Relaxed structures from a DFT study of a Ga vacancy near the interface of Al2O3 on GaN(0001)

They can include metastable forms and reference structures, such as a clean host or a free molecule. Learned potentials proposed many of the starting structures, and made any amorphous part.

A periodic cell (Al52Ga74H4N75O79, charge +3), relaxed in r2SCAN:
284
Lattice="11.4785 0 0 -0.4415 11.47 0 -0.3313 -0.3754 23.6772" pbc="T T T"
N 7.883 5.487 0.033
N 0.821 10.083 0.036
N 8.763 2.45 0.093
N 2.546 4.002 0.08
N 10.976 4.783 0.133
N 6.986 8.542 0.148
N 6.562 0.166 0.228
N 0.357 1.685 0.199
N 4.774 6.255 0.168
N 1.713 7.05 0.237
N 3.942 9.353 0.203
N 10.064 7.823 0.264
N 9.183 10.894 0.264
Ga 5.189 1.479 0.674
Ga 2.186 2.193 0.689
Ga 7.375 3.733 0.668
Ga 2.582 10.623 0.724
Ga 8.317 0.731 0.833
Ga 10.488 3.011 0.763
Ga 4.333 4.465 0.752
Ga 1.247 5.241 0.808
Ga 9.593 6.004 0.8
Ga 6.577 6.743 0.776
Ga 3.504 7.563 0.819
Ga 0.362 8.336 0.8
Ga 5.703 9.823 0.834
Ga 10.99 11.332 0.788
Ga 8.708 9.076 0.856
N 5.202 1.456 2.663
N 2.135 2.22 2.66
N 10.503 2.993 2.72
N 7.407 3.738 2.674
N 4.32 4.501 2.716
N 1.238 5.268 2.748
N 6.541 6.796 2.738
N 0.363 8.313 2.733
N 2.581 10.638 2.68
N 8.29 0.709 2.769
N 9.62 6.026 2.753
N 3.449 7.57 2.753
N 8.73 9.092 2.786
N 5.673 9.867 2.77
N 10.968 11.383 2.767
Ga 3.449 0.951 3.329
Ga 0.377 1.749 3.295
Ga 5.651 3.229 3.333
Ga 0.857 10.074 3.306
Ga 9.148 10.88 3.334
Ga 6.512 0.197 3.373
Ga 8.731 2.498 3.368
Ga 2.564 3.995 3.362
Ga 10.95 4.772 3.389
Ga 7.849 5.51 3.361
Ga 4.772 6.287 3.36
Ga 1.688 7.048 3.39
Ga 10.069 7.814 3.379
Ga 6.967 8.574 3.41
Ga 3.893 9.362 3.364
N 6.523 0.204 5.338
N 3.423 0.971 5.286
N 0.356 1.729 5.308
N 8.74 2.486 5.341
N 5.642 3.249 5.299
N 2.534 4.01 5.331
N 7.845 5.539 5.321
N 4.754 6.32 5.32
N 1.664 7.065 5.335
N 10.053 7.837 5.329
N 3.873 9.376 5.312
N 0.836 10.08 5.252
N 9.175 10.894 5.34
N 10.939 4.771 5.357
N 6.971 8.616 5.365
Ga -0.494 11.372 5.487
Ga 5.178 1.477 5.949
Ga 4.314 4.532 5.919
Ga 6.523 6.819 5.949
Ga 8.287 0.706 5.966
Ga 2.121 2.23 5.964
Ga 10.499 2.99 5.971
Ga 7.399 3.765 5.951
Ga 1.223 5.301 5.996
Ga 9.603 6.059 5.966
Ga 3.42 7.601 5.953
Ga 0.339 8.332 6.01
Ga 8.746 9.101 5.98
Ga 5.62 9.889 5.972
Ga 2.564 10.658 5.975
N 0.27 10.641 7.808
N 8.289 0.7 7.949
N 5.157 1.516 7.907
N 2.082 2.257 7.95
N 7.396 3.771 7.911
N 4.302 4.564 7.872
N 9.56 6.065 7.928
N 6.513 6.85 7.908
N 3.392 7.629 7.918
N 0.268 8.271 7.909
N 5.598 9.911 7.936
N 2.596 10.737 7.873
N 10.495 2.982 7.956
N 1.2 5.314 7.983
N 8.742 9.136 7.959
N 0.001 -0.116 8.369
Ga 6.444 0.238 8.549
Ga 5.611 3.286 8.504
Ga 2.568 4.065 8.534
Ga 4.727 6.359 8.482
Ga 6.929 8.641 8.52
Ga 3.767 9.43 8.545
Ga 3.395 0.959 8.582
Ga 8.703 2.502 8.559
Ga 10.88 4.834 8.564
Ga 7.813 5.564 8.551
Ga 1.625 7.173 8.579
Ga 10.068 7.834 8.603
Ga 0.394 1.945 8.748
Ga 8.964 10.848 8.736
N 5.576 3.304 10.439
N 4.728 6.388 10.417
N 6.428 0.296 10.51
N 8.688 2.506 10.499
N 2.558 4.064 10.503
N 7.777 5.584 10.523
N 6.965 8.735 10.469
N 3.765 9.452 10.531
N 3.316 0.977 10.572
N 10.832 4.814 10.55
N 1.636 7.149 10.607
N 10.039 7.824 10.591
N 0.304 1.748 10.679
N 9.185 10.95 10.656
Ga 1.181 5.308 10.993
Ga 6.467 6.917 11.033
Ga 7.33 3.782 11.055
Ga 4.337 4.623 11.07
Ga 3.444 7.646 11.115
Ga 5.584 9.969 11.068
Ga 8.179 0.758 11.21
Ga 5.091 1.575 11.169
Ga 2.107 2.326 11.225
Ga 10.396 3.038 11.168
Ga 8.739 9.139 11.175
Ga 9.489 6.064 11.281
O 0.677 10.145 11.296
Ga 2.518 10.701 11.287
Ga 0.265 8.258 11.376
Ga 11.284 0.047 11.502
H 8.21 0.669 12.739
O 1.011 5.115 12.821
O 6.546 7.394 12.802
O 7.245 3.409 12.874
O 4.686 4.777 12.931
O 3.855 7.558 12.918
O 5.381 10.022 12.915
O 4.755 1.924 12.963
O 1.768 2.569 13.032
O 9.11 8.959 13.012
O 10.317 3.02 13.091
O 9.004 6.145 13.168
O 2.583 10.925 13.239
O 0.189 7.909 13.305
O -0.061 0.095 13.536
Al 8.08 7.644 13.636
Al 5.543 3.319 13.753
Al 0.407 3.696 13.782
Al 5.304 8.358 13.834
Al 8.628 2.904 13.889
Al 3.989 6.092 13.918
Al 0.809 6.392 14.003
Al 4.238 10.857 13.984
Al 1.145 11.153 14.296
Al 10.465 8.954 14.354
Al 2.746 2.502 14.504
O 8.579 1.289 14.732
O -0.352 5.233 14.825
O 2.408 6.191 14.77
Al 10.142 0.418 14.923
O 6.983 8.531 14.858
O 4.094 3.556 15.034
Al 9.287 5.706 14.961
O 4.319 9.424 15.025
O 5.217 0.601 15.148
O 5.082 6.83 15.054
O 6.632 2.927 15.204
O 8.964 3.972 15.194
O 9.665 7.557 15.218
O 0.592 9.746 15.244
O 1.303 3.292 15.33
O 9.402 10.197 15.258
O 2.199 0.971 15.386
Al 6.929 1.138 15.565
O 7.516 5.868 15.691
Al 7.922 9.57 15.97
Al 6.491 7.247 16.155
O 10.822 1.339 16.284
Al 7.47 4.125 16.327
O 7 10.964 16.388
Al 2.414 6.487 16.525
Al 1.001 2.005 16.629
Al -0.161 5.001 16.625
Al 4.082 9.14 16.716
Al 4.655 0.878 16.825
Al 4.353 3.959 16.756
O 2.55 8.241 16.772
O 0.74 6.429 16.89
Al 0.972 9.153 16.918
O 9.713 5.744 17.031
O 7.953 8.221 17.118
Al 9.61 7.542 17.177
O 6.277 1.453 17.288
O 3.813 2.354 17.346
O 5.951 4.451 17.394
O 3.251 5.215 17.407
O 5.313 7.997 17.356
O 10.784 8.88 17.425
O -0.008 3.448 17.465
O 4.023 10.737 17.53
Al 9.878 2.305 17.679
O 8.609 3.583 17.705
Al 7.286 0.254 17.997
O 8.841 0.929 18.248
O 1.585 1.416 18.234
O 1.602 9.856 18.469
Al 9.091 5.069 18.678
O 9.773 7.291 19.039
Al 3.312 2.319 19.095
Al 5.098 7.644 19.086
Al 5.91 4.606 19.237
Al 10.31 9.248 19.151
O 6.01 10.796 19.244
Al 1.582 -0.052 19.257
O 2.135 3.699 19.334
O 8.72 10.081 19.349
O -0.572 10.971 19.302
O 10.597 2.126 19.365
Al 0.324 3.416 19.409
O 10.757 4.925 19.408
Al 2.943 5.322 19.389
O 4.671 5.98 19.418
O 1.71 6.647 19.433
O 3.787 8.805 19.412
Al 4.187 10.632 19.444
Al 9.917 0.457 19.597
O 3.484 0.57 19.625
O 4.824 3.25 19.69
O 7.589 5.106 19.664
Al 1.987 8.442 19.671
Al -0.161 6.647 19.808
O 6.532 8.059 19.934
Al 7.167 9.639 19.876
O 0.186 8.499 20.108
O 1.633 -0.301 21.143
O 9.307 0.621 21.315
O 6.765 2.086 21.305
O 0.537 3.569 21.31
O 3.059 5.125 21.305
O 4.05 10.598 21.354
O 3.392 2.277 21.504
O 5.839 4.767 21.5
O 10.813 6.287 21.539
O 2.097 8.642 21.487
Al 5.271 2.929 21.565
O 9.003 3.839 21.568
O 7.274 9.728 21.639
Al 3.21 0.439 21.689
Al 7.639 5.107 21.656
O 8.046 6.889 21.704
O 4.86 7.62 21.733
O 10.053 9.252 21.72
Al 0.513 9.568 21.767
Al 8.373 2.122 21.883
Al 2.24 3.637 21.878
Al 10.636 4.503 21.94
Al 6.661 8.041 21.896
Al 4.5 5.879 21.987
Al 3.713 8.981 22.04
Al 9.654 7.506 22.112
Al 8.794 10.478 22.113
H 6.258 -0.247 22.884
H 0.005 1.29 22.854
H 1.392 6.689 22.894
N 3.125 0.512 23.643
N 5.279 2.859 23.631

A periodic cell (Al52Ga74H4N75O79, net moment 3 μB), relaxed in r2SCAN:
284
Lattice="11.4785 0 0 -0.4415 11.47 0 -0.3313 -0.3754 23.6772" pbc="T T T"
N 7.859 5.505 0.037
N 0.79 10.096 0.029
N 8.738 2.465 0.107
N 2.523 4.015 0.078
N 10.951 4.794 0.121
N 6.959 8.56 0.146
N 6.537 0.18 0.225
N 0.333 1.697 0.183
N 4.747 6.271 0.165
N 1.682 7.069 0.245
N 3.903 9.373 0.185
N 10.042 7.839 0.287
N 9.15 10.896 0.28
Ga 5.158 1.492 0.67
Ga 2.155 2.203 0.696
Ga 7.353 3.746 0.675
Ga 2.542 10.635 0.737
Ga 8.296 0.74 0.847
Ga 10.471 3.018 0.767
Ga 4.31 4.476 0.751
Ga 1.221 5.251 0.8
Ga 9.574 6.011 0.803
Ga 6.553 6.757 0.772
Ga 3.479 7.579 0.813
Ga 0.34 8.364 0.826
Ga 5.668 9.836 0.822
Ga 10.962 11.346 0.79
Ga 8.681 9.089 0.881
N 5.184 1.452 2.657
N 2.109 2.215 2.662
N 10.498 2.984 2.716
N 7.394 3.738 2.674
N 4.304 4.498 2.712
N 1.224 5.273 2.74
N 6.528 6.795 2.73
N 3.435 7.569 2.747
N 2.539 10.633 2.7
N 10.949 11.386 2.73
N 8.283 0.702 2.773
N 9.61 6.024 2.751
N 0.351 8.339 2.759
N 8.718 9.098 2.8
N 5.648 9.864 2.757
Ga 3.429 0.95 3.33
Ga 0.351 1.71 3.349
Ga 5.638 3.224 3.333
Ga 6.503 0.194 3.367
Ga 8.725 2.493 3.37
Ga 2.545 3.987 3.359
Ga 10.939 4.76 3.389
Ga 7.838 5.508 3.361
Ga 4.759 6.282 3.357
Ga 1.67 7.054 3.389
Ga 10.055 7.813 3.386
Ga 6.953 8.577 3.405
Ga 3.868 9.363 3.36
Ga 0.791 10.122 3.385
Ga 9.173 10.892 3.388
N 6.51 0.187 5.317
N 3.418 0.952 5.285
N 0.347 1.708 5.301
N 8.739 2.475 5.327
N 5.641 3.23 5.293
N 2.535 3.995 5.319
N 10.94 4.76 5.343
N 7.847 5.523 5.313
N 4.755 6.297 5.311
N 1.662 7.054 5.333
N 10.058 7.819 5.331
N 6.96 8.594 5.347
N 3.862 9.358 5.307
N 0.779 10.117 5.329
N 9.175 10.884 5.33
Ga 5.177 1.453 5.948
Ga 4.312 4.506 5.925
Ga 6.527 6.8 5.95
Ga 3.426 7.575 5.95
Ga 2.533 10.637 5.942
Ga 11.389 -0.078 5.969
Ga 8.285 0.683 5.961
Ga 2.1 2.21 5.967
Ga 10.509 2.969 5.979
Ga 7.405 3.743 5.951
Ga 1.222 5.277 5.991
Ga 9.61 6.038 5.969
Ga 0.343 8.344 5.987
Ga 8.742 9.098 5.97
Ga 5.623 9.874 5.959
N 2.702 10.692 7.843
N 11.274 0.038 7.87
N 8.276 0.671 7.915
N 5.167 1.462 7.897
N 2.095 2.218 7.933
N 10.515 2.969 7.942
N 7.412 3.742 7.901
N 4.312 4.517 7.871
N 9.597 6.03 7.92
N 6.536 6.814 7.895
N 3.426 7.572 7.903
N 0.308 8.182 7.89
N 8.751 9.091 7.923
N 5.623 9.879 7.91
N 1.219 5.27 7.966
Ga 8.736 2.451 8.535
Ga 5.633 3.241 8.503
Ga 2.571 3.99 8.544
Ga 4.766 6.302 8.49
Ga 6.971 8.614 8.514
Ga 6.495 0.204 8.551
Ga 3.403 0.955 8.598
Ga 0.362 1.682 8.633
Ga 10.903 4.767 8.577
Ga 7.838 5.529 8.556
Ga 1.683 7.081 8.594
Ga 10.057 7.81 8.598
Ga 3.846 9.347 8.554
Ga 9.188 10.866 8.577
N 5.626 3.257 10.429
N 4.775 6.325 10.415
N 6.989 8.664 10.449
N 6.474 0.25 10.502
N 3.39 0.928 10.549
N 8.733 2.453 10.476
N 2.599 3.973 10.509
N 7.806 5.531 10.52
N 3.848 9.373 10.491
N 9.2 10.887 10.523
N 0.342 1.649 10.627
N 10.871 4.749 10.556
N 1.695 7.024 10.576
N 10.058 7.748 10.551
N 0.794 9.998 10.906
Ga 7.386 3.719 11.049
Ga 1.222 5.209 11.008
Ga 10.464 2.938 11.137
Ga 4.374 4.56 11.07
Ga 6.507 6.868 11.07
Ga 3.484 7.586 11.101
Ga 8.771 9.109 11.1
Ga 5.636 9.92 11.055
Ga 8.264 0.674 11.172
Ga 5.143 1.528 11.171
Ga 2.12 2.216 11.218
Ga 2.572 10.623 11.238
Ga -0.112 -0.158 11.28
Ga 9.523 6.014 11.276
Ga 0.318 8.179 11.295
H 8.306 0.616 12.706
O 1.097 5.024 12.842
O 6.592 7.379 12.836
O 4.794 1.95 12.943
O 7.313 3.377 12.876
O 4.77 4.783 12.914
O 3.883 7.505 12.9
O 9.083 8.968 12.929
O 5.357 9.982 12.876
O 1.829 2.453 13.057
O 10.385 3.002 13.078
O 9.034 6.13 13.14
O -0.237 10.723 13.092
O 2.592 10.864 13.127
O 0.214 7.836 13.201
Al 5.601 3.32 13.743
Al 8.149 7.673 13.666
Al 0.495 3.587 13.794
Al 5.308 8.366 13.809
Al 8.72 2.905 13.884
Al 4.025 6.06 13.927
Al 4.204 10.872 13.939
Al 0.835 6.362 13.957
Al 10.575 9.2 14.084
Al 1.148 11.168 14.32
Al 2.831 2.424 14.544
O 8.637 1.334 14.75
O -0.3 5.224 14.832
O 2.426 6.194 14.771
Al 9.334 5.734 14.921
O 6.97 8.616 14.856
O 5.513 0.48 15.015
O 4.109 3.62 15
O 4.272 9.411 14.979
O 5.088 6.848 15.065
O 9.646 7.626 15.11
O 0.394 0.803 15.153
O 6.636 2.984 15.23
O 8.97 4.013 15.189
O 0.714 9.652 15.238
O 9.44 10.249 15.217
O 3.006 0.782 15.263
Al 10.127 0.508 15.369
O 1.343 3.163 15.369
Al 7.008 1.18 15.592
O 7.529 5.941 15.658
Al 7.958 9.641 15.946
Al 6.502 7.317 16.132
Al 7.456 4.222 16.295
Al 4.478 0.852 16.507
Al 2.415 6.498 16.517
Al 0.615 1.972 16.633
Al -0.165 5.056 16.635
O 7.244 11.096 16.554
Al 4.343 3.977 16.731
Al 4.069 9.161 16.668
O 10.316 1.433 16.846
O 2.578 8.226 16.843
O 0.741 6.488 16.904
Al 0.977 9.124 16.894
O 9.726 5.826 16.964
Al 9.621 7.612 17.026
O 7.969 8.274 17.088
O 6.137 1.443 17.209
O 3.812 2.386 17.293
O 5.92 4.535 17.375
O 3.229 5.226 17.422
O 5.325 8.055 17.352
O 10.769 8.907 17.436
O -0.032 3.547 17.514
O 3.967 10.758 17.459
O 8.498 3.821 17.778
Al 9.56 2.464 18.029
Al 7.14 0.373 18.078
O 1.494 1.392 18.11
O 1.554 9.868 18.479
Al 9.057 5.363 18.699
O 8.486 1.194 18.759
Al 3.31 2.337 18.985
O 9.695 7.231 19.003
Al 5.067 7.683 19.068
Al 10.262 9.307 19.119
Al 1.523 -0.01 19.208
Al 5.891 4.648 19.205
O 5.898 10.8 19.25
O 2.128 3.684 19.347
O 8.671 10.127 19.348
O -0.638 11.023 19.315
Al 0.304 3.471 19.39
O 10.704 4.966 19.45
Al 2.922 5.329 19.376
O 4.644 6.018 19.428
O 3.741 8.819 19.42
Al 4.083 10.661 19.359
O 10.557 2.2 19.511
O 1.671 6.651 19.459
O 3.39 0.615 19.598
Al 9.853 0.505 19.68
O 4.809 3.281 19.677
O 7.533 5.217 19.708
Al 1.938 8.455 19.652
Al -0.198 6.673 19.816
O 6.496 8.099 19.937
Al 7.105 9.694 19.865
O 0.111 8.51 20.079
O 1.575 -0.27 21.136
O 6.727 2.091 21.343
O 0.532 3.629 21.312
O 3.039 5.143 21.302
O 3.972 10.63 21.322
O 9.314 0.634 21.412
O 3.398 2.295 21.546
O 5.803 4.78 21.531
O 2.035 8.66 21.47
Al 5.238 2.948 21.561
O 8.959 3.864 21.579
O 10.781 6.325 21.557
O 7.233 9.766 21.634
Al 3.16 0.466 21.676
Al 7.6 5.139 21.653
O 8.018 6.928 21.724
O 4.824 7.65 21.74
O 10.018 9.27 21.733
Al 0.47 9.601 21.762
Al 8.343 2.139 21.897
Al 2.23 3.651 21.869
Al 10.604 4.526 21.918
Al 6.627 8.075 21.888
Al 4.474 5.903 21.981
Al 3.661 9.012 22.01
Al 9.625 7.532 22.14
Al 8.756 10.483 22.142
H -0.021 1.303 22.839
H 6.241 -0.224 22.881
H 1.347 6.718 22.902
N 3.09 0.52 23.646
N 5.257 2.874 23.647

A periodic cell (Al52Ga74H4N75O79, charge +3), relaxed in r2SCAN:
284
Lattice="11.4785 0 0 -0.4415 11.47 0 -0.3313 -0.3754 23.6772" pbc="T T T"
N 0.816 10.089 0.042
N 8.762 2.455 0.114
N 2.539 4.009 0.103
N 7.879 5.493 0.051
N 6.559 0.174 0.246
N 0.354 1.698 0.199
N 10.972 4.788 0.158
N 4.766 6.262 0.188
N 6.982 8.549 0.165
N 3.932 9.36 0.221
N 1.703 7.062 0.267
N 10.06 7.831 0.287
N 9.174 10.899 0.264
Ga 5.182 1.486 0.689
Ga 2.174 2.198 0.718
Ga 7.373 3.737 0.685
Ga 2.57 10.632 0.744
Ga 10.49 3.01 0.79
Ga 4.327 4.47 0.771
Ga 1.241 5.252 0.832
Ga 9.588 6.01 0.819
Ga 6.572 6.75 0.79
Ga 3.497 7.571 0.839
Ga 0.355 8.357 0.828
Ga 5.696 9.832 0.845
Ga 10.981 11.345 0.783
Ga 8.319 0.733 0.855
Ga 8.704 9.091 0.877
N 5.199 1.463 2.679
N 2.115 2.223 2.693
N 10.509 2.988 2.748
N 7.403 3.744 2.692
N 4.31 4.506 2.738
N 2.563 10.649 2.703
N 10.955 11.396 2.733
N 8.296 0.708 2.788
N 1.231 5.287 2.778
N 9.616 6.032 2.775
N 6.533 6.803 2.755
N 3.438 7.58 2.779
N 0.355 8.346 2.769
N 8.726 9.107 2.809
N 5.661 9.874 2.783
Ga 3.443 0.962 3.345
Ga 5.646 3.235 3.348
Ga 0.815 10.138 3.342
Ga 6.516 0.205 3.381
Ga 0.359 1.71 3.364
Ga 8.73 2.499 3.382
Ga 2.55 3.998 3.38
Ga 10.944 4.767 3.405
Ga 7.842 5.516 3.375
Ga 4.763 6.293 3.375
Ga 1.673 7.073 3.406
Ga 10.058 7.824 3.384
Ga 6.961 8.586 3.416
Ga 3.879 9.379 3.373
Ga 9.182 10.898 3.387
N 6.52 0.211 5.346
N 3.424 0.981 5.308
N 5.636 3.258 5.318
N 7.843 5.549 5.34
N 4.738 6.329 5.34
N 3.862 9.392 5.329
N 0.81 10.15 5.276
N 0.342 1.694 5.353
N 8.737 2.491 5.352
N 2.518 4.026 5.354
N 10.934 4.771 5.376
N 1.636 7.106 5.382
N 10.052 7.846 5.357
N 6.953 8.617 5.373
N 9.181 10.895 5.356
Ga 4.303 4.534 5.933
Ga 0.322 8.425 5.917
Ga -0.515 11.358 5.916
Ga 8.293 0.701 5.969
Ga 5.18 1.479 5.959
Ga 2.101 2.233 5.978
Ga 10.507 2.974 5.988
Ga 7.401 3.765 5.958
Ga 1.208 5.32 6.003
Ga 9.606 6.059 5.968
Ga 6.513 6.824 5.961
Ga 3.417 7.619 5.963
Ga 8.723 9.116 5.978
Ga 5.616 9.901 5.973
Ga 2.542 10.671 5.963
N 8.334 0.672 7.95
N 5.157 1.484 7.921
N 7.41 3.773 7.92
N 4.284 4.561 7.885
N 9.623 6.093 7.94
N 6.507 6.852 7.921
N 3.379 7.653 7.932
N 0.3 8.76 7.938
N 5.585 9.922 7.941
N 2.488 10.688 7.889
N -0.363 11.087 7.936
N 2.073 2.253 7.958
N 10.541 2.92 7.968
N 1.175 5.415 7.995
N 8.72 9.119 7.957
Ga 8.729 2.48 8.544
Ga 5.606 3.277 8.506
Ga 2.531 4.066 8.536
Ga 4.719 6.353 8.493
Ga 6.92 8.655 8.533
N 0.465 10.061 8.474
Ga 6.497 0.236 8.56
Ga 3.377 0.948 8.586
Ga 0.385 1.617 8.645
Ga 10.897 4.774 8.577
Ga 7.826 5.572 8.554
Ga 1.632 7.243 8.618
Ga 10.002 7.864 8.635
Ga 3.779 9.45 8.562
Ga 9.181 10.856 8.634
N 5.58 3.3 10.439
N 4.726 6.386 10.424
N 6.449 0.294 10.52
N 8.699 2.497 10.484
N 2.55 4.067 10.498
N 7.786 5.58 10.522
N 6.967 8.729 10.477
N 3.769 9.459 10.54
N 3.325 0.965 10.571
N 0.314 1.675 10.63
N 10.841 4.795 10.553
N 1.625 7.173 10.606
N 10.062 7.823 10.589
N 9.236 10.932 10.6
Ga 7.343 3.765 11.047
Ga 1.179 5.311 10.996
Ga 6.473 6.91 11.04
Ga 10.429 2.99 11.123
Ga 4.335 4.614 11.07
Ga 3.454 7.652 11.126
Ga 5.596 9.973 11.08
Ga 8.229 0.731 11.172
Ga 5.101 1.568 11.172
Ga 2.085 2.31 11.185
Ga 8.747 9.157 11.159
Ga 9.499 6.044 11.285
Ga 2.523 10.702 11.318
Ga 0.266 8.265 11.432
O 0.699 10.124 11.443
Ga 11.295 0.021 11.514
H 8.305 0.636 12.704
O 1.021 5.124 12.822
O 6.554 7.389 12.808
O 7.252 3.392 12.868
O 4.696 4.775 12.927
O 3.857 7.555 12.925
O 5.387 10.016 12.924
O 4.753 1.924 12.964
O 1.768 2.566 13.004
O 9.126 8.958 12.997
O 10.329 3.011 13.061
O 9.012 6.146 13.16
O 0.188 7.889 13.331
O 2.604 10.931 13.261
O -0.062 0.102 13.557
Al 8.092 7.649 13.635
Al 5.548 3.315 13.753
Al 0.411 3.687 13.763
Al 5.312 8.352 13.844
Al 8.65 2.895 13.867
Al 3.998 6.083 13.922
Al 0.815 6.379 14.03
Al 4.252 10.853 14.001
Al 1.147 11.15 14.297
Al 10.469 8.956 14.365
Al 2.748 2.495 14.481
O 8.578 1.289 14.724
O -0.355 5.22 14.823
O 2.421 6.184 14.776
Al 10.142 0.418 14.926
O 6.99 8.531 14.859
O 4.087 3.559 15.027
Al 9.287 5.7 14.957
O 4.332 9.419 15.038
O 5.09 6.825 15.056
O 5.227 0.601 15.155
O 6.62 2.929 15.211
O 8.959 3.965 15.177
O 9.656 7.556 15.214
O 0.595 9.74 15.247
O 1.302 3.283 15.31
O 9.4 10.194 15.261
O 2.202 0.972 15.382
Al 6.935 1.144 15.571
O 7.521 5.865 15.692
Al 7.923 9.57 15.976
Al 6.497 7.244 16.159
O 10.82 1.341 16.289
Al 7.471 4.122 16.323
O 7.007 10.966 16.396
Al 2.421 6.488 16.53
Al 1.005 2.005 16.622
Al -0.16 5.001 16.625
Al 4.086 9.141 16.729
Al 4.661 0.88 16.831
Al 4.353 3.959 16.751
O 2.555 8.241 16.779
O 0.739 6.438 16.861
Al 0.974 9.148 16.923
O 9.716 5.743 17.03
O 7.952 8.219 17.121
Al 9.609 7.54 17.18
O 6.283 1.455 17.296
O 3.819 2.356 17.348
O 5.951 4.453 17.395
O 3.249 5.211 17.411
O 5.316 7.993 17.362
O 10.783 8.878 17.428
O 0.003 3.451 17.465
O 4.024 10.74 17.538
Al 9.884 2.305 17.682
O 8.615 3.584 17.7
Al 7.29 0.254 18.005
O 1.591 1.411 18.227
O 8.844 0.932 18.258
O 1.599 9.853 18.475
Al 9.089 5.068 18.681
O 9.77 7.29 19.041
Al 3.312 2.32 19.094
Al 5.096 7.644 19.093
Al 5.907 4.605 19.237
Al 10.308 9.249 19.155
Al 1.582 -0.051 19.261
O 2.134 3.697 19.342
O 6.009 10.797 19.251
O -0.574 10.973 19.308
O 10.603 2.129 19.369
Al 0.325 3.423 19.418
O 10.757 4.929 19.409
Al 2.942 5.32 19.399
O 4.668 5.979 19.424
O 1.705 6.646 19.433
O 3.786 8.806 19.418
O 8.718 10.08 19.357
Al 4.185 10.635 19.455
Al 9.918 0.462 19.607
O 3.483 0.576 19.635
O 4.821 3.252 19.7
O 7.587 5.101 19.671
Al 1.985 8.441 19.679
Al -0.169 6.649 19.821
O 6.528 8.057 19.944
Al 7.164 9.637 19.883
O 0.182 8.498 20.115
O 1.631 -0.3 21.15
O 9.303 0.626 21.322
O 6.762 2.094 21.326
O 0.535 3.579 21.323
O 3.055 5.127 21.318
O 4.043 10.601 21.366
O 3.39 2.282 21.525
O 5.834 4.773 21.518
O 2.094 8.639 21.494
Al 5.266 2.936 21.58
O 9.002 3.843 21.585
O 10.806 6.288 21.553
O 7.268 9.73 21.645
Al 3.204 0.444 21.706
Al 7.635 5.109 21.668
O 8.043 6.891 21.719
O 4.855 7.624 21.749
O 10.049 9.252 21.73
Al 0.51 9.57 21.776
Al 8.371 2.125 21.903
Al 2.237 3.641 21.9
Al 6.657 8.044 21.91
Al 10.634 4.505 21.964
Al 4.495 5.883 22.005
Al 9.65 7.51 22.133
Al 3.706 8.984 22.057
Al 8.787 10.48 22.118
H 6.26 -0.237 22.901
H 0.009 1.319 22.854
H 1.377 6.704 22.924
N 5.274 2.867 23.65
N 3.116 0.52 23.663
